Relaxed structures: amorphous W61Mo24Ti10Zr5

A learned potential made each cell by melting and quenching, and DFT then relaxed it at 0 K.

A cell of the glass, with its volume free (24 Mo, 10 Ti, 61 W and 5 Zr atoms), relaxed in r2SCAN:
100
Lattice="11.8607 0 0 0 11.8607 0 0 0 11.8607" pbc="T T T"
Ti 8.879 6.2 0.009
W 9.211 10.784 0.143
W 1.256 8.773 0.342
W 7.73 1.265 0.396
Ti 0.198 5.812 0.586
Ti 10.676 0.928 0.697
Mo 4.656 0.268 0.863
W 0.645 2.842 0.865
W 2.682 4.715 0.918
Mo 1.564 11.794 0.871
W 3.607 9.777 1.114
Mo 6.719 10.377 1.347
Mo 5.199 5.485 1.411
W 6.017 7.874 1.443
Zr 5.382 2.875 1.635
W 11.215 10.192 1.719
W 7.602 5.384 2.135
Ti 8.981 8.442 2.14
W 2.911 7.243 2.194
W 2.566 2.296 2.383
Mo 8.452 2.732 2.399
W 10.104 5.818 2.461
W 0.061 7.726 2.706
Mo 8.975 11.591 2.787
Mo 11.035 3.394 2.922
Ti 6.247 0.297 2.993
Mo 0.171 0.569 2.978
Mo 1.145 5.142 3.173
Ti 1.623 9.737 3.23
W 4.518 9.421 3.544
W 3.124 11.772 3.598
Mo 3.626 4.601 3.679
W 5.34 6.932 3.808
Mo 7.199 9.597 3.878
Mo 6.216 4.441 4.128
W 4.531 1.933 4.368
Mo 10.445 9.898 4.384
W 9.116 4.109 4.622
W 7.172 2.109 4.736
W 2.708 7.459 4.74
W 10.387 1.311 4.824
W 1.55 2.408 4.807
Zr 8.112 6.905 4.808
Ti 11.162 6.331 4.937
W 0.765 11.453 5.297
W 8.149 11.734 5.438
W 5.519 11.253 5.523
W 1.973 5.207 5.816
Ti 2.997 10.04 5.796
W 11.414 3.702 5.929
W 0.51 8.727 5.907
W 4.79 5.945 6.241
W 5.257 8.476 6.171
W 3.048 0.824 6.434
Mo 4.133 3.461 6.376
Ti 7.864 9.32 6.509
Mo 7.212 4.18 6.643
Mo 9.125 2.104 7.002
W 9.637 5.277 7.121
W 10.124 7.945 7.061
W 5.84 1.574 7.196
Zr 10.445 10.847 7.153
W 0.065 1.213 7.327
W 2.58 7.869 7.42
W 1.541 3.165 7.599
W 7.021 6.614 7.637
Mo 0.37 5.916 7.723
W 7.599 11.673 8.006
W 1.512 10.873 8.145
Zr 4.558 10.772 8.231
Mo 3.077 5.128 8.322
W 10.797 3.283 8.736
Mo 5.708 4.192 8.719
Mo 3.281 1.865 8.858
Mo 4.586 7.211 8.921
W 0.042 8.509 8.922
W 6.717 8.979 8.879
W 7.789 2.23 9.301
W 8.92 7.388 9.312
Ti 8.368 4.77 9.422
W 9.297 9.959 9.436
Mo 9.818 0.701 9.805
W 10.9 5.8 9.925
W 2.555 9.035 9.929
W 0.602 1.433 10.169
Mo 1.204 4.046 10.245
Mo 1.801 6.5 10.189
W 5.395 1.91 10.453
W 6.822 11.421 10.482
W 6.392 6.495 10.596
W 11.773 10.734 10.646
W 3.008 11.529 10.613
W 4.24 4.502 10.729
W 5.14 9.368 10.897
W 7.802 8.749 11.41
W 7.008 3.925 11.538
W 10.62 8.253 11.528
W 2.998 2.171 11.58
Zr 9.965 3.493 11.638
W 3.822 7.171 11.641

A cell of the glass, with its volume free (24 Mo, 10 Ti, 61 W and 5 Zr atoms), relaxed in r2SCAN:
100
Lattice="11.8589 0 0 0 11.8589 0 0 0 11.8589" pbc="T T T"
Mo 7.188 0.055 0.43
Mo 11.444 9.933 0.378
Mo 6.32 9.285 0.52
Ti 1.045 7.7 0.565
W 10.524 6.398 0.748
W 3.5 8.824 0.915
W 8.629 4.406 0.996
W 6.596 2.723 1.15
W 0.876 4.816 1.051
Zr 7.807 7.106 1.228
W 9.469 1.742 1.694
W 3.488 3.607 1.668
W 5.656 5.057 1.742
W 4.593 1.183 1.753
Zr 1.047 2.06 1.871
Zr 2.37 11.235 1.914
W 8.752 10.499 1.984
W 2.874 6.469 2.343
W 11.196 11.514 2.36
W 10.319 8.49 2.535
Mo 5.444 10.503 2.517
W 10.755 4.072 2.587
W 5.181 7.493 2.808
Mo 7.125 0.689 3.06
Mo 0.213 6.41 3.076
Ti 1.076 9.019 3.172
Mo 9.348 6.108 3.532
Ti 7.397 8.704 3.467
W 1.604 4.245 3.746
W 5.754 2.877 3.765
W 8.459 3.18 3.802
W 2.949 2.09 4.13
Mo 4.327 4.933 4.245
Mo 3.683 9.147 4.188
Mo 9.453 0.414 4.34
Mo 11.401 2.17 4.26
W 6.9 5.779 4.314
W 1.008 11.771 4.455
W 4.687 0.166 4.57
Mo 10.565 10.016 4.708
W 2.475 6.892 4.931
W 11.384 7.516 5.211
W 6.77 10.576 5.288
W 5.652 7.755 5.582
Mo 7.269 1.282 5.74
W 0.001 4.906 5.758
W 9.335 5.022 5.895
Zr 8.604 8.109 5.889
W 1.497 9.456 5.851
W 4.591 2.563 6.166
W 7.067 3.776 6.271
Ti 1.131 2.289 6.445
W 9.927 2.322 6.408
W 2.585 4.585 6.418
W 2.706 0.275 6.573
W 4.205 10.105 6.695
Mo 11.534 11.776 6.716
Mo 5.037 5.46 6.887
Mo 8.71 11.056 7.136
W 11.096 9.181 7.314
Ti 3.481 7.603 7.435
W 5.756 0.448 7.574
Mo 1.057 6.947 7.603
W 6.402 9.203 7.744
Ti 7.453 6.27 7.824
W 10.426 6.543 7.874
W 0.456 3.936 8.373
Mo 1.744 9.853 8.355
Mo 8.234 1.179 8.583
Ti 3.451 2.328 8.562
W 6.021 3.49 8.72
Zr 9.203 4.078 8.657
W 8.902 8.747 8.711
W 1.342 0.711 9.007
W 2.825 5.045 9.015
Mo 10.883 1.786 9.096
Mo 3.918 11.475 9.119
Mo 5.057 6.268 9.31
Ti 10.883 10.881 9.433
W 4.538 9.061 9.848
W 7.159 10.855 9.79
W 2.347 7.616 10.01
Mo 11.46 8.344 10.021
W 7.002 7.868 10.213
Ti 0.195 5.761 10.259
W 5.692 1.347 10.404
Mo 9.175 6.349 10.399
W 1.501 3.191 10.731
Ti 8.197 2.462 10.804
W 6.914 5.057 10.875
W 1.932 10.291 10.855
W 4.6 3.609 11.039
W 3.001 1.179 11.307
W 9.029 9.286 11.415
W 9.658 0.189 11.482
W 0.316 0.677 11.511
W 10.754 3.463 11.535
W 2.908 5.639 11.632
W 4.611 11.044 11.719
W 5.054 6.952 11.848

A cell of the glass, with its volume free (24 Mo, 10 Ti, 61 W and 5 Zr atoms), relaxed in r2SCAN:
100
Lattice="11.8831 0 0 0 11.8831 0 0 0 11.8831" pbc="T T T"
W 8.685 7.19 0.105
Mo 6.126 3.149 0.613
W 3.574 2.238 0.756
Mo 10.871 5.727 0.813
Mo 0.436 10.595 0.849
W 6.298 5.791 1.075
Ti 3.97 7.471 1.132
W 1.038 1.219 1.209
W 10.791 2.887 1.218
W 9.41 9.468 1.275
Mo 8.632 4.515 1.382
W 1.371 3.958 1.488
W 7.48 11.861 1.504
Zr 6.509 8.915 1.64
Zr 3.687 11.141 1.668
W 1.522 6.54 1.926
Zr 10.303 0.127 2.293
W 3.961 4.547 2.584
W 10.918 7.872 2.652
W 1.602 9.043 2.679
W 8.373 2.42 2.755
W 5.56 1.715 2.913
W 8.332 6.883 2.99
W 2.517 2.008 3.13
Mo 11.162 5.137 3.223
Mo 6.545 4.467 3.348
W 5.579 6.818 3.538
W 11.455 2.468 3.697
W 4.315 9.131 3.665
W 0.991 11.587 3.674
W 8.78 9.905 3.842
W 6.126 10.979 3.776
Mo 3.016 6.89 4.054
W 1.878 4.515 4.33
W 8.106 0.661 4.472
W 9.103 4.399 4.532
Mo 11.31 9.622 4.569
Mo 3.388 11.869 4.568
W 0.589 7.119 4.857
W 4.041 2.719 5.048
W 6.895 8.597 5.02
Mo 9.661 6.962 5.197
Ti 6.913 3.08 5.385
W 2.254 9.352 5.41
Ti 10.502 11.88 5.527
Mo 1.216 1.87 5.578
Ti 4.571 5.121 5.621
Mo 5.703 0.83 5.861
W 11.755 4.595 5.906
W 7.218 6.141 5.973
W 4.536 7.77 6.14
Mo 9.883 2.434 6.179
W 4.89 10.336 6.208
Mo 7.591 10.867 6.45
W 9.305 9.076 6.733
W 0.974 11.433 6.672
W 2.208 6.611 6.931
W 2.371 3.644 7.081
Ti 3.357 0.858 7.15
Mo 0.197 9.13 7.199
Mo 7.677 1.388 7.387
Mo 11.034 6.939 7.399
W 5.093 3.029 7.667
W 7.344 4.157 7.852
Ti 9.872 4.638 7.871
Mo 11.697 2.362 8.089
W 5.326 6.262 8.062
Zr 6.35 9.01 8.303
Ti 10.322 11.515 8.334
Zr 3.069 9.787 8.42
W 5.223 0.005 8.734
Mo 0.587 4.871 8.66
Ti 8.203 6.827 8.806
Mo 1.649 0.789 8.958
W 9.291 2.157 9.194
W 3.203 4.911 9.173
W 1.066 7.624 9.278
Mo 10.059 8.869 9.324
Ti 7.554 11.605 9.728
W 6.722 2.284 9.864
W 0.456 10.351 9.855
W 3.73 7.434 9.981
W 4.076 2.425 10.053
Mo 5.815 4.786 10.115
W 10.588 6.345 10.1
W 1.591 2.989 10.626
W 8.387 4.605 10.586
W 10.939 3.742 10.653
Mo 11.576 1.032 10.83
Mo 6.178 7.279 10.799
W 7.87 9.316 10.863
Ti 4.912 9.951 10.876
W 9.827 11.157 11.113
W 2.715 11.827 11.06
W 1.276 5.845 11.226
W 2.234 9.041 11.479
W 5.612 0.644 11.702
W 11.471 8.389 11.729
W 8.674 1.791 11.806
W 3.708 4.902 11.837

A cell of the glass, with its volume free (24 Mo, 10 Ti, 61 W and 5 Zr atoms), relaxed in r2SCAN:
100
Lattice="11.8586 0 0 0 11.8586 0 0 0 11.8586" pbc="T T T"
W 3.235 3.36 0.193
Zr 0.832 9.852 0.211
Mo 10.055 8.741 0.383
Mo 1.709 0.816 0.739
W 4.456 0.932 0.956
W 10.891 1.462 1.425
W 6.436 2.8 1.373
W 0.295 7.339 1.444
W 6.936 11.763 1.373
W 0.58 3.479 1.466
W 9.461 11.09 1.619
W 9.286 3.69 1.767
W 2.387 5.557 1.865
Mo 7.412 8.805 1.887
W 7.23 5.506 2.103
W 5.185 7.121 2.139
Ti 2.914 8.469 2.074
W 9.354 6.866 2.197
W 5.056 10.165 2.283
W 3.081 2.542 2.704
Mo 4.798 4.414 2.657
W 2.818 11.476 2.846
W 8.475 1.395 2.891
Mo 0.5 10.183 2.914
W 11.363 5.338 2.989
W 5.409 1.225 3.415
W 0.824 1.383 3.431
Ti 10.004 9.218 3.365
Mo 1.167 7.244 3.94
W 10.621 2.96 4.017
Mo 7.192 3.257 4.068
Zr 7.494 10.835 4.121
W 1.64 4.089 4.191
Mo 10.523 11.811 4.254
W 7.891 7.755 4.422
Ti 8.964 5.019 4.544
W 3.543 6.192 4.486
Ti 5.369 8.441 4.56
Mo 2.741 9.168 4.655
W 6.266 5.774 4.819
W 10.48 7.289 4.889
W 4.54 11.062 4.95
Mo 4.662 3.632 5.143
Mo 3.154 1.664 5.307
W 0.079 9.435 5.37
W 1.504 11.622 5.404
Ti 6.082 1.348 6.072
Ti 0.148 2.177 6.103
Zr 11.769 5.274 6.167
Zr 8.938 1.099 6.291
Ti 2.17 7.329 6.599
Zr 9.122 9.52 6.676
W 2.479 4.065 6.789
W 7.056 4.142 6.819
Mo 6.366 10.34 6.809
W 9.097 6.444 6.919
W 4.34 8.797 7.043
W 4.479 5.731 7.128
W 6.635 7.303 7.202
Mo 11.302 11.454 7.223
W 9.765 3.693 7.426
Mo 1.874 10.077 7.421
W 3.845 11.852 7.389
W 11.564 8.01 7.702
W 4.721 2.717 7.857
W 1.894 1.574 8.005
W 0.417 3.621 8.585
Mo 6.238 0.449 8.662
W 1.665 6.078 8.826
W 10.647 1.394 8.888
W 7.799 2.603 8.873
Mo 10.817 5.679 9.044
W 8.634 11.345 9.014
W 8.358 5.382 9.199
W 6.785 9.037 9.206
Ti 5.908 4.917 9.262
W 4.322 10.131 9.309
W 9.168 7.975 9.437
Mo 11.069 9.963 9.391
W 3.225 4.038 9.525
W 4.51 7.145 9.466
W 2.118 8.698 9.495
Ti 1.458 11.442 9.793
W 3.583 1.068 10.166
W 11.808 7.526 10.558
Mo 0.985 2.221 10.708
Mo 5.591 2.544 10.651
W 10.287 3.292 10.767
Ti 5.982 11.406 10.969
W 0.924 4.972 11.14
W 10.738 0.003 11.165
W 8.18 10.038 11.283
W 8.455 1.366 11.381
W 7.645 4.165 11.365
Mo 7.361 7.08 11.48
W 2.639 7.013 11.579
Mo 5.206 8.604 11.645
Mo 5.056 5.376 11.849
Mo 9.992 5.782 11.774
Mo 3.401 10.441 11.827

A cell of the glass, with its volume free (24 Mo, 10 Ti, 61 W and 5 Zr atoms), relaxed in r2SCAN:
100
Lattice="11.8566 0 0 0 11.8566 0 0 0 11.8566" pbc="T T T"
W 10.949 2.368 0.101
W 8.989 0.232 0.189
Mo 11.399 11.24 0.28
Mo 9.288 4.621 0.529
W 9.391 9.143 0.486
Mo 7.042 10.158 0.563
W 5.02 5.349 0.791
W 5.269 8.207 0.811
W 7.58 6.935 0.891
W 10.461 6.783 1.112
W 2.692 8.857 1.205
W 1.842 1.468 1.269
W 4.802 2.516 1.259
Ti 4.394 11.233 1.44
Mo 1.172 6.58 1.679
Mo 6.952 4.125 1.926
W 11.717 4.149 1.933
W 11.752 9.106 1.939
W 6.83 0.887 2.041
W 2.723 4.076 2.019
W 9.05 2.494 2.432
W 11.262 1.165 2.626
Mo 3.692 6.829 2.58
Mo 8.958 11.114 2.613
W 1.657 11.087 2.73
Ti 9.068 5.467 3.026
W 9.084 8.292 3.039
Mo 6.472 8.987 3.175
Mo 6.448 6.466 3.329
Zr 3.768 1.152 3.647
W 11.323 6.727 3.735
Mo 4.526 4.376 3.755
W 3.836 9.792 3.87
Ti 6.481 2.458 4.042
Mo 1.417 2.599 4.023
W 1.607 8.365 4
W 11.151 10.666 4.013
Mo 6.227 11.383 4.121
Ti 1.686 5.325 4.162
W 10.893 3.508 4.34
Mo 9.011 1.219 4.733
Mo 8.352 4.202 4.968
W 3.926 6.945 5.035
W 8.514 10.214 5.009
W 11.6 1.048 5.429
W 8.295 7.23 5.514
W 10.894 8.525 5.513
Mo 6.09 5.418 5.784
W 5.933 8.771 5.803
W 1.467 10.723 5.78
W 10.512 5.593 5.979
Mo 4.854 2.309 6.118
W 4.294 11.249 6.209
Ti 3.234 4.46 6.347
W 1.257 6.632 6.288
W 2.494 1.396 6.438
W 0.746 3.677 6.628
Mo 6.752 11.787 6.617
W 7.343 2.676 6.669
Mo 3.026 8.979 6.656
W 10.863 10.448 7.089
Ti 10.106 2.982 7.179
Ti 9.119 0.45 7.332
W 8.137 9.587 7.494
Mo 4.273 6.958 7.554
Ti 8.445 5.131 7.839
W 0.344 1.025 7.938
W 0.849 8.486 7.929
W 6.922 7.143 8.034
Ti 9.903 7.733 7.996
Zr 5.403 4.397 8.288
W 5.364 9.558 8.279
Zr 5.126 0.993 8.638
W 11.267 5.664 8.568
W 2.744 2.664 8.721
W 2.724 11.305 8.671
Zr 2.284 5.649 9.01
W 7.646 2.384 9.155
Mo 0.276 3.331 9.361
W 0.35 10.586 9.393
W 7.432 11.272 9.475
W 2.895 8.751 9.718
W 10.161 1.058 9.768
W 9.67 10.015 9.892
W 9.636 3.876 9.953
W 5.023 7.061 10.152
W 7.286 8.546 10.268
W 9.365 6.763 10.42
W 1.059 1.154 10.493
Mo 7.134 5.258 10.498
Mo 5.16 3.383 10.7
Ti 4.776 10.33 10.68
Zr 0.261 8.122 10.897
W 3.611 1.097 11.009
W 0.007 5.181 11.231
W 6.184 0.73 11.344
Mo 2.328 3.649 11.412
W 2.048 10.813 11.603
Mo 7.84 2.633 11.743
W 2.872 6.465 11.693

A cell of the glass, with its volume free (24 Mo, 10 Ti, 61 W and 5 Zr atoms), relaxed in r2SCAN:
100
Lattice="11.8694 0 0 0 11.8694 0 0 0 11.8694" pbc="T T T"
W 4.63 2.526 0.139
W 5.995 10.13 0.118
Ti 10.323 0.489 0.164
W 6.417 6.897 0.277
Mo 0.062 2.808 0.393
Ti 2.424 7.702 0.396
W 9.57 7.889 0.469
W 1.21 0.286 0.578
W 1.315 5.202 0.598
W 3.983 5.484 0.726
W 7.051 0.935 0.779
W 8.615 10.41 1.116
W 6.353 4.172 1.169
Mo 4.124 0.071 1.349
W 10.729 5.565 1.304
Zr 9.143 3.149 1.392
W 4.613 8.763 1.793
W 2.1 9.887 1.943
W 8.217 5.891 1.992
W 0.38 7.662 1.968
W 11.113 10.522 2.05
Zr 2.509 2.843 2.068
W 7.385 8.466 2.28
W 11.46 1.591 2.526
W 5.579 1.791 2.774
W 2.573 5.946 2.906
W 6.482 10.986 2.856
W 8.854 0.597 2.961
Mo 5.552 6.415 3.09
Mo 0.194 4.202 3.18
W 9.964 7.822 3.221
W 1.745 0.114 3.269
W 7.2 3.849 3.709
Mo 4.53 4.269 3.722
Mo 2.899 8.511 3.872
Mo 9.847 5.229 4.073
Mo 4.353 11.04 4.184
Ti 0.251 9.39 4.296
W 8.939 9.994 4.426
W 9.892 2.589 4.54
W 5.913 8.657 4.457
W 11.144 0.043 4.568
Mo 3.61 1.671 4.626
W 0.658 6.645 4.611
W 7.882 6.85 4.68
Mo 6.916 1.236 4.922
W 0.964 2.266 4.923
W 2.47 4.276 5.468
W 3.574 6.692 5.505
W 6.809 10.719 5.976
Zr 1.985 11.353 6.004
W 8.054 3.488 6.12
Mo 11.279 4.499 6.073
Ti 5.956 5.651 6.076
W 9.125 0.564 6.207
Zr 10.336 7.735 6.188
Ti 5.195 3.004 6.29
W 4.323 9.383 6.358
Mo 1.572 8.816 6.736
Mo 11.132 10.512 6.662
W 4.698 0.351 6.893
W 7.163 8.185 6.996
W 11.707 1.372 7.058
W 1.48 6.385 7.15
W 8.646 5.688 7.332
W 2.603 1.937 7.63
W 8.702 10.09 7.932
W 3.874 4.738 8.001
Mo 4.137 7.435 7.977
Zr 7.275 1.168 8.075
W 9.99 3.18 8.056
W 0.994 3.934 8.096
Mo 6.827 4.05 8.421
Ti 11.171 6.001 8.501
Mo 3.53 10.547 8.589
W 11.387 9.019 8.717
Mo 5.976 9.993 8.807
W 10.165 0.197 8.865
W 6.459 6.624 8.986
Mo 4.709 2.406 9.059
Ti 1.043 11.224 9.094
Mo 9.284 7.517 9.164
W 1.998 8.523 9.52
Ti 0.258 1.835 9.796
W 2.25 5.978 9.896
W 5.387 0.267 10.367
W 9.481 2.352 10.402
W 2.535 3.517 10.441
W 7.926 11.537 10.44
W 11.426 4.43 10.459
Mo 5.214 4.919 10.46
Ti 7.572 8.66 10.498
Mo 2.869 0.978 10.608
W 4.54 7.925 10.634
Mo 6.984 2.673 10.706
Mo 10.021 9.914 10.684
Ti 8.482 5.348 10.793
W 11.693 7.147 10.961
Mo 3.237 10.304 11.299
W 0.485 9.63 11.588
